Relaxed structures: R-3m RbNdSe2(0001) on P63/mmc MoSe2(0001)

4 cells of RbNdSe2(0001) on 7 of MoSe2(0001), with [2-1-10] along [5-4-10]; the film is strained by +0.8% and +0.8% in the plane and −0.7% along its normal. The learned potential PET-MAD placed the film on the substrate, for up to three pairs of terminations. DFT then relaxed up to 6 Å on each side of the interface, with the rest of the substrate held and the rest of the film rigid, and the same atoms of each slab alone.

The interface (28 Mo, 12 Nd, 12 Rb and 80 Se atoms), relaxed in r2SCAN+rVV10:
132
Lattice="-1.655 8.5995 0 -6.6199 -5.733 0 0 0 64" pbc="T T F"
Se -6.615 -1.911 7.399
Se -3.305 -1.911 7.399
Se -4.96 0.955 7.399
Se -1.65 0.955 7.399
Se -6.615 3.822 7.399
Se -3.305 3.822 7.399
Se -1.65 6.688 7.399
Mo -6.617 -3.823 9.054
Mo -4.962 -0.956 9.054
Mo -1.652 -0.956 9.054
Mo -6.617 1.91 9.054
Mo -3.307 1.91 9.054
Mo -4.962 4.777 9.054
Mo -1.652 4.777 9.054
Se -6.617 -1.912 10.703
Se -3.307 -1.912 10.703
Se -4.962 0.954 10.703
Se -1.653 0.954 10.703
Se -6.617 3.821 10.703
Se -3.308 3.821 10.703
Se -1.653 6.687 10.703
Se -6.62 -3.822 13.987
Se -4.965 -0.955 13.987
Se -1.655 -0.956 13.987
Se -6.62 1.911 13.987
Se -3.31 1.911 13.987
Se -4.965 4.777 13.987
Se -1.655 4.777 13.987
Mo -6.62 -1.911 15.647
Mo -3.31 -1.911 15.647
Mo -4.965 0.956 15.647
Mo -1.655 0.955 15.647
Mo -6.62 3.822 15.647
Mo -3.31 3.822 15.647
Mo -1.655 6.689 15.647
Se -6.62 -3.822 17.306
Se -4.965 -0.955 17.306
Se -1.655 -0.956 17.306
Se -6.62 1.911 17.306
Se -3.31 1.911 17.306
Se -4.965 4.777 17.306
Se -1.655 4.777 17.306
Se -6.62 -1.911 20.55
Se -3.31 -1.911 20.55
Se -4.965 0.956 20.55
Se -1.655 0.955 20.55
Se -6.62 3.822 20.55
Se -3.31 3.822 20.55
Se -1.655 6.689 20.55
Mo -6.62 -3.822 22.21
Mo -4.965 -0.955 22.21
Mo -1.655 -0.956 22.21
Mo -6.62 1.911 22.21
Mo -3.31 1.911 22.21
Mo -4.965 4.777 22.21
Mo -1.655 4.777 22.21
Se -6.62 -1.911 23.869
Se -3.31 -1.911 23.869
Se -4.965 0.956 23.869
Se -1.655 0.955 23.869
Se -6.62 3.822 23.869
Se -3.31 3.822 23.869
Se -1.655 6.689 23.869
Se -6.624 -3.831 27.091
Se -4.965 -0.958 27.092
Se -1.661 -0.963 27.088
Se -6.623 1.908 27.092
Se -3.319 1.906 27.092
Se -4.968 4.772 27.098
Se -1.658 4.776 27.092
Mo -6.619 -1.916 28.743
Mo -1.667 0.942 28.746
Mo -1.66 6.692 28.749
Mo -3.311 -1.914 28.753
Mo -4.975 0.951 28.754
Mo -6.624 3.81 28.753
Mo -3.311 3.813 28.751
Se -6.639 -3.83 30.387
Se -4.969 -0.961 30.407
Se -1.659 -0.96 30.411
Se -6.627 1.907 30.414
Se -3.316 1.898 30.403
Se -4.965 4.772 30.404
Se -1.646 4.781 30.39
Rb -5.244 -3.327 33.521
Rb -2.839 3.771 33.514
Se -6.942 -1.455 35.586
Se -3.625 1.42 35.614
Se -7.751 2.871 35.599
Se -4.446 5.713 35.598
Nd -1.955 6.225 37.141
Nd -4.445 -0.947 37.151
Nd -1.147 1.88 37.186
Nd -5.283 3.314 37.193
Se -5.274 -3.341 38.783
Se -1.971 -0.503 38.774
Se -6.11 0.93 38.777
Se -2.786 3.83 38.779
Rb -6.932 -1.443 41.106
Rb -3.622 1.423 41.106
Rb -7.759 2.856 41.106
Rb -4.449 5.723 41.106
Se -4.45 -0.967 43.45
Se -1.14 1.9 43.45
Se -5.277 3.333 43.45
Se -1.967 6.2 43.45
Nd -5.276 -3.354 45.042
Nd -1.966 -0.487 45.042
Nd -6.104 0.946 45.042
Nd -2.794 3.812 45.042
Se -6.93 -1.442 46.634
Se -3.62 1.424 46.634
Se -7.758 2.857 46.634
Se -4.448 5.724 46.634
Rb -4.449 -0.966 48.977
Rb -1.139 1.901 48.977
Rb -5.277 3.334 48.977
Rb -1.967 6.2 48.977
Se -5.277 -3.355 51.321
Se -1.967 -0.489 51.321
Se -6.105 0.944 51.321
Se -2.795 3.811 51.321
Nd -6.924 -1.424 52.947
Nd -4.442 5.742 52.947
Nd -3.628 1.401 52.977
Nd -7.766 2.834 52.977
Se -4.447 -0.962 54.577
Se -1.137 1.905 54.609
Se -5.275 3.339 54.609
Se -1.964 6.204 54.577
Rb -5.266 -3.336 56.632
Rb -2.784 3.83 56.632

The strained slab of R-3m RbNdSe2(0001) alone (12 Nd, 12 Rb and 24 Se atoms), relaxed in r2SCAN+rVV10:
48
Lattice="-1.655 8.5995 0 -6.6199 -5.733 0 0 0 38.4" pbc="T T F"
Rb -5.288 -3.39 7.724
Rb -2.806 3.775 7.724
Se -6.937 -1.46 9.707
Se -3.623 1.419 9.742
Se -7.76 2.852 9.742
Se -4.454 5.706 9.707
Nd -4.443 -0.949 11.294
Nd -1.149 1.869 11.343
Nd -5.287 3.303 11.343
Nd -1.96 6.218 11.294
Se -5.271 -3.341 12.913
Se -1.976 -0.516 12.91
Se -6.113 0.918 12.91
Se -2.789 3.825 12.913
Rb -6.935 -1.452 15.254
Rb -3.625 1.415 15.254
Rb -7.763 2.848 15.254
Rb -4.453 5.715 15.254
Se -4.453 -0.975 17.598
Se -1.143 1.892 17.598
Se -5.281 3.325 17.598
Se -1.971 6.191 17.598
Nd -5.28 -3.362 19.189
Nd -1.97 -0.496 19.189
Nd -6.107 0.938 19.189
Nd -2.797 3.804 19.189
Se -6.934 -1.451 20.781
Se -3.624 1.416 20.781
Se -7.761 2.849 20.781
Se -4.451 5.716 20.781
Rb -4.453 -0.974 23.125
Rb -1.143 1.893 23.125
Rb -5.28 3.326 23.125
Rb -1.97 6.192 23.125
Se -5.281 -3.364 25.468
Se -1.971 -0.497 25.468
Se -6.108 0.936 25.468
Se -2.798 3.803 25.468
Nd -6.928 -1.432 27.095
Nd -3.632 1.392 27.124
Nd -7.769 2.826 27.124
Nd -4.445 5.734 27.095
Se -4.45 -0.97 28.725
Se -1.968 6.196 28.725
Se -1.141 1.897 28.756
Se -5.278 3.331 28.756
Rb -5.27 -3.344 30.78
Rb -2.787 3.822 30.78
